Relaxed point defects in Ag3Sn (Pmmn)

Each is one defect in a periodic cell, named by the atoms that it adds and removes. Nearby atoms may have rearranged, and its site needn't be the most stable one. Unless it was free, the lattice is the bulk crystal's, which may come from another functional.

Au in place of one Ag atom (Ag35AuSn12), relaxed in r2SCAN:
48
Lattice="-4.8015 -6.0046 -5.2186 -4.8015 -6.0046 5.2186 -14.4044 0 0" pbc="T T T"
Ag -15.593 -6.013 -3.477
Ag -10.804 -6.007 -3.468
Ag -6.012 -6.009 -3.478
Ag -13.203 -9.011 -1.756
Ag -13.207 -5.996 -1.759
Ag -8.4 -5.992 -1.751
Ag -13.203 -3.012 -1.752
Ag -8.408 -3.009 -1.754
Ag -3.598 -2.976 -1.759
Ag -18.005 -9.036 -1.748
Ag -8.404 -9.008 -1.746
Au -18.005 -5.987 -1.74
Sn -20.409 -10.511 -0.893
Sn -15.603 -10.512 -0.897
Sn -10.803 -10.506 -0.893
Ag -20.408 -7.515 -0.919
Ag -15.601 -7.517 -0.917
Ag -10.805 -7.503 -0.912
Sn -15.623 -4.514 -0.901
Sn -10.809 -4.5 -0.897
Sn -5.978 -4.512 -0.9
Ag -15.597 -1.504 -0.9
Ag -10.812 -1.501 -0.902
Ag -6 -1.505 -0.909
Ag -18.004 -10.503 0.901
Ag -13.205 -10.505 0.908
Ag -8.403 -10.501 0.917
Sn -18.006 -7.482 0.884
Sn -13.209 -7.503 0.887
Sn -8.397 -7.502 0.884
Ag -13.205 -4.509 0.914
Ag -8.399 -4.508 0.907
Ag -3.604 -4.493 0.935
Sn -13.206 -1.506 0.931
Sn -8.399 -1.508 0.887
Sn -3.601 -1.499 0.896
Ag -15.61 -8.996 1.745
Ag -15.609 -3.007 1.746
Ag -10.799 -3.008 1.744
Ag -20.396 -8.995 1.752
Ag -10.808 -8.996 1.752
Ag -15.606 -6.014 1.758
Ag -10.801 -6.018 1.753
Ag -6.002 -6.012 1.757
Ag -6.002 -2.995 1.752
Ag -18.008 -6.002 3.484
Ag -13.204 -6.01 3.466
Ag -8.4 -5.994 3.467

Au in place of one Sn atom (Ag36AuSn11), relaxed in r2SCAN:
48
Lattice="-4.8015 -6.0046 -5.2186 -4.8015 -6.0046 5.2186 -14.4044 0 0" pbc="T T T"
Ag -15.608 -5.993 -3.467
Ag -10.808 -6.01 -3.458
Ag -6.003 -6.001 -3.47
Ag -17.999 -9.004 -1.755
Ag -13.203 -9.046 -1.774
Ag -18.006 -5.965 -1.774
Ag -13.211 -6.007 -1.755
Ag -13.2 -3.009 -1.756
Ag -8.408 -2.994 -1.763
Ag -3.601 -2.959 -1.783
Ag -8.405 -9.017 -1.708
Ag -8.4 -5.995 -1.708
Sn -20.405 -10.485 -0.876
Sn -15.594 -10.526 -0.893
Sn -10.812 -10.509 -0.893
Ag -15.605 -7.506 -0.922
Ag -10.775 -7.51 -0.894
Ag -6.03 -7.501 -0.894
Sn -15.615 -4.486 -0.893
Sn -10.804 -4.527 -0.876
Sn -5.993 -4.503 -0.893
Ag -10.803 -1.501 -0.887
Ag -6.006 -1.509 -0.908
Ag -1.196 -1.493 -0.908
Ag -18.005 -10.501 0.913
Ag -13.206 -10.514 0.912
Ag -8.401 -10.451 0.88
Sn -18.014 -7.496 0.876
Sn -13.196 -7.516 0.876
Au -8.403 -7.506 0.87
Ag -8.404 -4.56 0.88
Ag -13.204 -4.51 0.913
Ag -3.599 -4.498 0.912
Sn -13.209 -1.49 0.901
Sn -8.397 -1.512 0.901
Sn -3.601 -1.501 0.955
Ag -10.786 -8.999 1.74
Ag -6.019 -6.013 1.74
Ag -6.001 -3.006 1.748
Ag -20.432 -8.961 1.753
Ag -15.606 -8.996 1.759
Ag -10.777 -6.05 1.753
Ag -15.604 -6.016 1.759
Ag -15.6 -2.997 1.76
Ag -10.8 -3.014 1.752
Ag -8.402 -6.048 3.436
Ag -18 -6.013 3.456
Ag -13.208 -5.997 3.463

One Ag vacancy (Ag35Sn12), relaxed in r2SCAN:
47
Lattice="-4.8015 -6.0046 -5.2186 -4.8015 -6.0046 5.2186 -14.4044 0 0" pbc="T T T"
Ag -15.616 -5.991 -3.473
Ag -10.806 -6.018 -3.453
Ag -5.989 -5.995 -3.471
Ag -13.181 -9.032 -1.757
Ag -8.402 -9.026 -1.76
Ag -18.008 -5.983 -1.782
Ag -3.599 -3.024 -1.782
Ag -18.03 -9.023 -1.749
Ag -13.199 -6.017 -1.74
Ag -8.404 -5.998 -1.747
Ag -13.203 -3.009 -1.747
Ag -8.408 -2.99 -1.74
Sn -15.605 -10.508 -0.892
Ag -15.609 -7.515 -0.922
Ag -10.782 -7.528 -0.896
Ag -6.02 -7.513 -0.907
Sn -15.619 -4.5 -0.914
Sn -10.803 -4.503 -0.877
Sn -5.988 -4.507 -0.914
Ag -15.587 -1.494 -0.907
Ag -10.825 -1.479 -0.896
Ag -5.997 -1.492 -0.922
Sn -20.467 -10.5 -0.843
Sn -10.743 -10.516 -0.843
Ag -18.009 -10.516 0.918
Ag -13.201 -10.5 0.918
Sn -8.402 -7.596 0.908
Sn -18.006 -7.513 0.881
Sn -13.204 -7.49 0.889
Ag -8.397 -4.565 0.905
Ag -3.601 -4.503 0.893
Ag -13.21 -4.442 0.905
Sn -8.402 -1.517 0.889
Sn -3.6 -1.494 0.881
Sn -13.205 -1.411 0.908
Ag -20.419 -9.017 1.748
Ag -10.792 -9.021 1.746
Ag -15.601 -6 1.744
Ag -6.006 -6.01 1.745
Ag -15.6 -2.997 1.745
Ag -6.006 -3.007 1.744
Ag -15.602 -8.993 1.765
Ag -10.803 -6.016 1.756
Ag -10.804 -2.991 1.756
Ag -18.006 -5.985 3.458
Ag -13.227 -5.98 3.462
Ag -8.378 -5.988 3.469

One Sn vacancy (Ag36Sn11), relaxed in r2SCAN:
47
Lattice="-4.8015 -6.0046 -5.2186 -4.8015 -6.0046 5.2186 -14.4044 0 0" pbc="T T T"
Ag -15.622 -5.976 -3.473
Ag -10.805 -6.015 -3.455
Ag -6.003 -6 -3.484
Ag -13.202 -9.057 -1.791
Ag -17.989 -9.006 -1.758
Ag -18.008 -5.954 -1.791
Ag -13.22 -6.005 -1.758
Ag -8.418 -2.977 -1.752
Ag -3.618 -2.944 -1.814
Ag -8.411 -9.012 -1.733
Ag -8.394 -6 -1.733
Ag -13.188 -3.023 -1.741
Sn -15.589 -10.536 -0.902
Sn -10.787 -10.483 -0.884
Ag -15.605 -7.506 -0.927
Ag -10.745 -7.524 -0.878
Ag -6.06 -7.488 -0.878
Sn -15.62 -4.476 -0.902
Sn -6.018 -4.528 -0.884
Ag -10.803 -1.501 -0.86
Ag -5.999 -1.518 -0.917
Ag -1.204 -1.484 -0.917
Sn -20.43 -10.434 -0.844
Sn -10.78 -4.577 -0.844
Ag -18.003 -10.498 0.92
Ag -13.215 -10.494 0.899
Ag -8.411 -10.398 0.875
Sn -18.018 -7.512 0.871
Sn -13.192 -7.5 0.871
Ag -8.394 -4.614 0.875
Ag -17.994 -4.518 0.899
Ag -13.207 -4.514 0.92
Sn -13.215 -1.503 0.905
Sn -8.392 -1.5 0.905
Sn -3.601 -1.501 0.946
Ag -10.785 -8.999 1.748
Ag -6.02 -6.012 1.748
Ag -10.786 -3.031 1.745
Ag -6 -3.007 1.735
Ag -15.598 -8.998 1.782
Ag -20.467 -8.923 1.753
Ag -10.743 -6.089 1.753
Ag -15.611 -6.013 1.782
Ag -15.603 -2.992 1.764
Ag -8.386 -6.062 3.405
Ag -17.99 -6.03 3.466
Ag -13.22 -5.984 3.478
